Relaxed structures: F-43m SiC(111)B on P-3m1 HfS2(0001)

4 cells of SiC(111)B on 3 of HfS2(0001), with [1-10] along [1-100]; the film is strained by +2.2% and +2.2% in the plane and −0.4% along its normal. The learned potential PET-MAD placed the film on the substrate, for up to three pairs of terminations. DFT then relaxed up to 6 Å on each side of the interface, with the rest of the substrate held and the rest of the film rigid, and the same atoms of each slab alone.

The strained slab of F-43m SiC(111)B alone (36 C and 36 Si atoms), relaxed in r2SCAN+rVV10:
72
Lattice="0 6.287 0 -5.4447 -3.1435 0 0 0 34.56" pbc="T T F"
Si -1.875 -1.05 6.708
C -3.574 -1.05 7.566
C -1.025 0.422 7.565
C -1.025 3.766 7.567
C -3.69 2.094 7.668
Si -0.06 2.094 7.937
Si -2.841 0.623 8.253
Si -5.388 2.094 8.253
Si -2.841 3.565 8.253
C -0.059 2.094 9.953
C -2.777 0.513 10.121
C -2.777 3.675 10.121
C -0.071 5.237 10.121
Si -4.602 -2.612 10.683
Si -1.875 -1.049 10.71
Si -4.603 0.513 10.683
Si -1.864 2.094 10.683
C -4.597 -2.621 12.582
C -1.875 -1.05 12.582
C -4.597 0.522 12.582
C -1.875 2.094 12.582
Si -3.689 -1.05 13.196
Si -0.967 0.522 13.196
Si -3.689 2.094 13.196
Si -0.967 3.666 13.196
C -3.689 -1.05 15.084
C -0.967 0.522 15.084
C -3.689 2.094 15.084
C -0.967 3.666 15.084
Si -2.782 0.522 15.699
Si -0.06 2.094 15.699
Si -2.782 3.666 15.699
Si -0.06 5.237 15.699
C -2.782 0.522 17.586
C -0.06 2.094 17.586
C -2.782 3.666 17.586
C -0.06 5.237 17.586
Si -4.597 -2.622 18.201
Si -1.875 -1.05 18.201
Si -4.597 0.522 18.201
Si -1.875 2.094 18.201
C -4.597 -2.621 20.088
C -1.875 -1.05 20.088
C -4.597 0.522 20.088
C -1.875 2.094 20.088
Si -3.689 -1.05 20.703
Si -0.967 0.522 20.703
Si -3.689 2.094 20.703
Si -0.967 3.666 20.703
C -3.689 -1.05 22.59
C -0.967 0.522 22.59
C -3.689 2.094 22.59
C -0.967 3.666 22.59
Si -2.782 0.522 23.205
Si -0.06 2.094 23.205
Si -2.782 3.666 23.205
Si -0.06 5.237 23.205
C -2.786 0.522 25.107
C -0.063 2.093 25.077
C -2.786 3.664 25.108
C -0.059 5.236 25.107
Si -1.875 -1.051 25.642
Si -4.597 -2.628 25.73
Si -4.597 0.525 25.728
Si -1.883 2.092 25.727
C -4.632 -2.568 27.611
C -1.876 -1.054 27.65
C -4.633 0.458 27.607
C -1.807 2.088 27.605
Si -3.741 -1.053 27.874
Si -0.942 0.562 27.875
Si -0.943 3.616 27.874

The interface (36 C, 12 Hf, 24 S and 36 Si atoms), relaxed in r2SCAN+rVV10:
108
Lattice="0 6.287 0 -5.4447 -3.1435 0 0 0 57.6" pbc="T T F"
S -1.817 1.04 7.002
S -3.631 4.183 7.002
S -0.002 4.183 7.002
Hf -3.635 -0.014 8.437
Hf -1.82 3.13 8.437
Hf -0.005 6.273 8.437
S -3.633 2.088 9.872
S -0.003 2.088 9.872
S -1.818 5.232 9.872
S -3.63 -2.096 12.883
S -1.815 1.048 12.883
S 0 4.191 12.883
Hf -3.63 0 14.319
Hf 0 0 14.319
Hf -1.815 3.143 14.319
S -1.815 -1.048 15.755
S -3.63 2.096 15.755
S 0 2.096 15.755
S -3.63 -2.096 18.768
S -1.815 1.048 18.768
S 0 4.191 18.768
Hf -3.63 0 20.204
Hf 0 0 20.204
Hf -1.815 3.143 20.204
S -1.815 -1.048 21.64
S -3.63 2.096 21.64
S 0 2.096 21.64
S -1.956 0.927 24.621
S -5.301 0.982 24.638
S -3.629 -1.818 24.669
Hf -1.843 3.115 25.703
Hf -5.388 3.158 25.756
Hf -3.703 0.054 26.677
S -0.365 1.968 27.411
S -3.573 2.42 27.354
S -1.528 5.145 27.428
C -3.76 0.215 29.13
C -0.935 1.842 29.186
C -1.095 4.98 29.214
Si -2.821 1.746 29.693
Si -0.031 0.27 29.826
Si -0.07 3.435 29.776
Si -2.933 -1.302 29.855
C -2.812 1.846 31.63
C -2.848 -1.296 31.725
C -0.116 0.276 31.704
C -0.114 3.438 31.668
Si -4.658 -1.287 32.311
Si -1.928 0.276 32.295
Si -4.633 1.85 32.284
Si -1.926 3.419 32.286
C -4.655 -1.292 34.192
C -1.926 0.279 34.188
C -4.641 1.848 34.177
C -1.925 3.416 34.179
Si -3.74 0.277 34.798
Si -1.018 1.849 34.798
Si -3.74 3.421 34.798
Si -1.018 4.992 34.798
C -3.74 0.277 36.685
C -1.018 1.849 36.685
C -3.74 3.421 36.685
C -1.018 4.992 36.685
Si -2.833 -1.295 37.3
Si -0.111 0.277 37.3
Si -2.833 1.849 37.3
Si -0.111 3.421 37.3
C -2.833 -1.295 39.188
C -0.111 0.277 39.188
C -2.833 1.849 39.188
C -0.111 3.421 39.188
Si -4.648 -1.295 39.803
Si -1.925 0.277 39.803
Si -4.648 1.849 39.803
Si -1.925 3.421 39.803
C -4.648 -1.295 41.69
C -1.926 0.277 41.69
C -4.648 1.849 41.69
C -1.926 3.421 41.69
Si -3.74 0.277 42.305
Si -1.018 1.849 42.305
Si -3.74 3.421 42.305
Si -1.018 4.992 42.305
C -3.74 0.277 44.192
C -1.018 1.849 44.192
C -3.74 3.421 44.192
C -1.018 4.992 44.192
Si -2.833 -1.295 44.807
Si -0.111 0.277 44.807
Si -2.833 1.849 44.807
Si -0.111 3.421 44.807
C -2.844 -1.311 46.697
C -0.095 0.277 46.698
C -2.844 1.865 46.697
C -0.112 3.421 46.743
Si -1.927 0.276 47.175
Si -4.647 -1.3 47.336
Si -4.646 1.854 47.335
Si -1.934 3.42 47.335
C -1.931 0.275 48.95
C -4.643 -1.31 49.316
C -4.644 1.862 49.314
C -1.947 3.418 49.312
Si -3.669 0.277 49.763
Si -1.059 1.781 49.761
Si -1.059 5.055 49.759
Si -3.744 3.419 50.005
C -1.928 0.277 50.635

The strained slab of F-43m SiC(111)B alone (36 C and 36 Si atoms), relaxed in r2SCAN+rVV10:
72
Lattice="0 6.287 0 -5.4447 -3.1435 0 0 0 34.56" pbc="T T F"
C -3.785 0.273 6.579
C -0.992 1.885 6.578
C -0.992 4.948 6.58
Si -2.682 -1.041 7.096
Si -0.406 0.273 7.097
Si -2.681 1.586 7.097
Si -0.108 3.416 7.121
C -2.846 -1.326 8.984
C -0.077 0.272 8.985
C -2.846 1.871 8.985
C -0.108 3.416 9.037
Si -4.651 -1.289 9.598
Si -1.923 0.272 9.582
Si -4.652 1.833 9.599
Si -1.911 3.416 9.599
C -4.643 -1.304 11.498
C -1.923 0.272 11.485
C -4.643 1.848 11.498
C -1.927 3.416 11.498
Si -3.737 0.272 12.101
Si -1.015 1.844 12.101
Si -3.737 3.416 12.101
Si -1.015 4.988 12.101
C -3.737 0.273 13.989
C -1.015 1.844 13.989
C -3.737 3.416 13.989
C -1.015 4.988 13.989
Si -2.83 -1.299 14.603
Si -0.108 0.272 14.603
Si -2.83 1.844 14.603
Si -0.108 3.416 14.603
C -2.83 -1.299 16.491
C -0.108 0.273 16.491
C -2.83 1.844 16.491
C -0.108 3.416 16.491
Si -4.645 -1.299 17.105
Si -1.923 0.272 17.105
Si -4.645 1.844 17.105
Si -1.923 3.416 17.105
C -4.645 -1.299 18.993
C -1.923 0.273 18.993
C -4.645 1.844 18.993
C -1.923 3.416 18.993
Si -3.737 0.272 19.608
Si -1.015 1.844 19.608
Si -3.737 3.416 19.608
Si -1.015 4.988 19.608
C -3.737 0.273 21.495
C -1.015 1.844 21.495
C -3.737 3.416 21.495
C -1.015 4.988 21.495
Si -2.83 -1.299 22.11
Si -0.108 0.272 22.11
Si -2.83 1.844 22.11
Si -0.108 3.416 22.11
C -2.841 -1.315 24
C -0.092 0.273 24.001
C -2.841 1.86 24
C -0.109 3.417 24.046
Si -1.925 0.272 24.478
Si -4.644 -1.305 24.639
Si -4.643 1.85 24.638
Si -1.931 3.415 24.637
C -1.928 0.27 26.253
C -4.64 -1.315 26.619
C -4.641 1.858 26.617
C -1.944 3.413 26.615
Si -3.666 0.272 27.066
Si -1.056 1.777 27.063
Si -1.056 5.051 27.062
Si -3.741 3.414 27.308
C -1.925 0.273 27.938
